Relaxed crystal structures

Ca4Mn3O3(BO3)3(CO3) (P63), relaxed in r2SCAN+U:
{"group": "P6_3", "cell": {"a": 10.61, "c": 5.897}, "sites": [["Ca", "2b", "1/3", "2/3", 0], ["Ca", "6c", 0.132, 0.3017, 0.0039], ["Mn", "6c", 0.0007, 0.5003, 0.7529], ["B", "6c", 0.2175, 0.4482, 0.5029], ["C", "2a", 0, 0, 0.1851], ["O", "6c", 0.0521, 0.1386, 0.6812], ["O", "6c", 0.0835, 0.6848, 0.5006], ["O", "6c", 0.0935, 0.6206, 0.0035], ["O", "6c", 0.1675, 0.4697, 0.2976], ["O", "6c", 0.1711, 0.4737, 0.7083]]}

CdMnO2 (I-42d), relaxed in r2SCAN+U:
{"group": "I-42d", "cell": {"a": 4.941, "c": 9.651}, "sites": [["Cd", "4a", 0, 0, 0], ["Mn", "4b", 0, 0, 0.5], ["O", "8d", 0.2757, 0.25, 0.125]]}

CdZnMn2O4 (I-4), relaxed in r2SCAN+U:
{"group": "I-4", "cell": {"a": 4.791, "c": 9.46}, "sites": [["Cd", "2a", 0, 0, 0], ["Mn", "2b", 0, 0, 0.5], ["Zn", "2c", 0, 0.5, 0.25], ["Mn", "2d", 0, 0.5, 0.75], ["O", "8g", 0.256, 0.2701, 0.1342]]}

MnIn2O4 (Fd-3m), relaxed in r2SCAN+U:
{"group": "Fd-3m", "origin": 2, "cell": {"a": 9.049}, "sites": [["Mn", "8a", 0.125, 0.125, 0.125], ["In", "16d", 0.5, 0.5, 0.5], ["O", "32e", 0.2589, 0.2589, 0.2589]]}

CdMnIn4O8 (F-43m), relaxed in r2SCAN+U:
{"group": "F-43m", "cell": {"a": 9.127}, "sites": [["Mn", "4a", 0, 0, 0], ["Cd", "4c", 0.25, 0.25, 0.25], ["In", "16e", 0.6253, 0.6253, 0.6253], ["O", "16e", 0.388, 0.388, 0.388], ["O", "16e", 0.8659, 0.8659, 0.8659]]}

CdMnIn4O8 (F-43m), relaxed in r2SCANh:
{"group": "F-43m", "cell": {"a": 9.094}, "sites": [["Mn", "4a", 0, 0, 0], ["Cd", "4c", 0.25, 0.25, 0.25], ["In", "16e", 0.6253, 0.6253, 0.6253], ["O", "16e", 0.3881, 0.3881, 0.3881], ["O", "16e", 0.866, 0.866, 0.866]]}

ZnMnIn4O8 (F-43m), relaxed in r2SCAN+U:
{"group": "F-43m", "cell": {"a": 8.988}, "sites": [["Mn", "4a", 0, 0, 0], ["Zn", "4c", 0.25, 0.25, 0.25], ["In", "16e", 0.625, 0.625, 0.625], ["O", "16e", 0.3812, 0.3812, 0.3812], ["O", "16e", 0.8663, 0.8663, 0.8663]]}

CdMn3In8O16 (P-4m2), relaxed in r2SCAN+U:
{"group": "P-4m2", "cell": {"a": 6.425, "c": 9.089}, "sites": [["Cd", "1a", 0, 0, 0], ["Mn", "1c", 0.5, 0.5, 0.5], ["Mn", "2g", 0, 0.5, 0.75], ["In", "4j", 0.2514, 0, 0.6227], ["In", "4k", 0.2521, 0.5, 0.127], ["O", "4j", 0.2766, 0, 0.86], ["O", "4k", 0.233, 0.5, 0.368], ["O", "4j", 0.2313, 0, 0.3832], ["O", "4k", 0.2673, 0.5, 0.8849]]}

CdMn7In16O32 (P-43m), relaxed in r2SCAN+U:
{"group": "P-43m", "cell": {"a": 9.068}, "sites": [["Cd", "1a", 0, 0, 0], ["Mn", "3c", 0, 0.5, 0.5], ["Mn", "4e", 0.25, 0.25, 0.25], ["In", "4e", 0.6247, 0.6247, 0.6247], ["In", "12i", 0.126, 0.126, 0.623], ["O", "4e", 0.8607, 0.8607, 0.8607], ["O", "12i", 0.3671, 0.3671, 0.8655], ["O", "4e", 0.3839, 0.3839, 0.3839], ["O", "12i", 0.8844, 0.8844, 0.3831]]}

CdMn7In16O32 (Cm), relaxed in r2SCAN+U:
{"group": "Cm", "cell": {"a": 12.818, "b": 12.827, "c": 9.063, "beta": 90.11}, "sites": [["Cd", "2a", 0, 0, 0], ["Mn", "2a", 0.1235, 0, 0.6276], ["Mn", "2a", 0.3735, 0, 0.3789], ["Mn", "2a", 0.6231, 0, 0.6298], ["Mn", "4b", 0.1253, 0.2507, 0.8799], ["Mn", "4b", 0.372, 0.2489, 0.1276], ["In", "2a", 0.2478, 0, 0.0033], ["In", "2a", 0.4986, 0, 0.0039], ["In", "2a", 0.7495, 0, 0.0022], ["In", "2a", 0.8745, 0, 0.3817], ["In", "4b", 0.1222, 0.3739, 0.2535], ["In", "4b", 0.1242, 0.1257, 0.2518], ["In", "4b", 0.2475, 0.2483, 0.5046], ["In", "4b", 0.3737, 0.1249, 0.7545], ["In", "4b", 0.3746, 0.3749, 0.7581], ["In", "4b", 0.4996, 0.2486, 0.5046], ["O", "2a", 0.0088, 0, 0.2575], ["O", "2a", 0.2395, 0, 0.2465], ["O", "2a", 0.2579, 0, 0.7614], ["O", "2a", 0.4897, 0, 0.7623], ["O", "2a", 0.5085, 0, 0.2463], ["O", "2a", 0.741, 0, 0.2485], ["O", "2a", 0.7574, 0, 0.7605], ["O", "2a", 0.9863, 0, 0.7466], ["O", "4b", 0.0063, 0.2495, 0.2638], ["O", "4b", 0.1227, 0.1345, 0.494], ["O", "4b", 0.1235, 0.3851, 0.0147], ["O", "4b", 0.1244, 0.3668, 0.4944], ["O", "4b", 0.1309, 0.1212, 0.0154], ["O", "4b", 0.2398, 0.2516, 0.2654], ["O", "4b", 0.2584, 0.2503, 0.7427], ["O", "4b", 0.3665, 0.3796, 0.995], ["O", "4b", 0.3728, 0.3658, 0.5117], ["O", "4b", 0.374, 0.1344, 0.5127], ["O", "4b", 0.3746, 0.1152, 0.9945], ["O", "4b", 0.4901, 0.2497, 0.7442]]}

CdMn7In16O32 (C2), relaxed in r2SCAN+U:
{"group": "C2", "cell": {"a": 12.804, "b": 12.788, "c": 9.025, "beta": 90.08}, "sites": [["Cd", "2a", 0, 0, 0], ["Mn", "2a", 0, 0.4994, 0], ["Mn", "2b", 0, 0.2355, 0.5], ["Mn", "2b", 0, 0.7359, 0.5], ["Mn", "4c", 0.1179, 0.6178, 0.75], ["Mn", "4c", 0.1199, 0.1183, 0.7476], ["In", "4c", 0.1199, 0.3676, 0.75], ["In", "4c", 0.1209, 0.8674, 0.7488], ["In", "4c", 0.1263, 0.4906, 0.3759], ["In", "4c", 0.1274, 0.2464, 0.1261], ["In", "4c", 0.1273, 0.7434, 0.1259], ["In", "4c", 0.1282, 0.9904, 0.3766], ["In", "4c", 0.2483, 0.4979, 0.0008], ["In", "4c", 0.2499, 0.7377, 0.5002], ["O", "4c", 0.0056, 0.2437, 0.7433], ["O", "4c", 0.0059, 0.4915, 0.7564], ["O", "4c", 0.0056, 0.7443, 0.7432], ["O", "4c", 0.0081, 0.9919, 0.7467], ["O", "4c", 0.1251, 0.3791, 0.9909], ["O", "4c", 0.1247, 0.6118, 0.9927], ["O", "4c", 0.1261, 0.3567, 0.5091], ["O", "4c", 0.1259, 0.6233, 0.5073], ["O", "4c", 0.1268, 0.1239, 0.5062], ["O", "4c", 0.1269, 0.8561, 0.5083], ["O", "4c", 0.132, 0.8753, 0.9893], ["O", "4c", 0.133, 0.1166, 0.9896], ["O", "4c", 0.2395, 0.2445, 0.74], ["O", "4c", 0.2393, 0.4913, 0.7591], ["O", "4c", 0.2392, 0.7437, 0.7403], ["O", "4c", 0.2403, 0.9912, 0.7579]]}
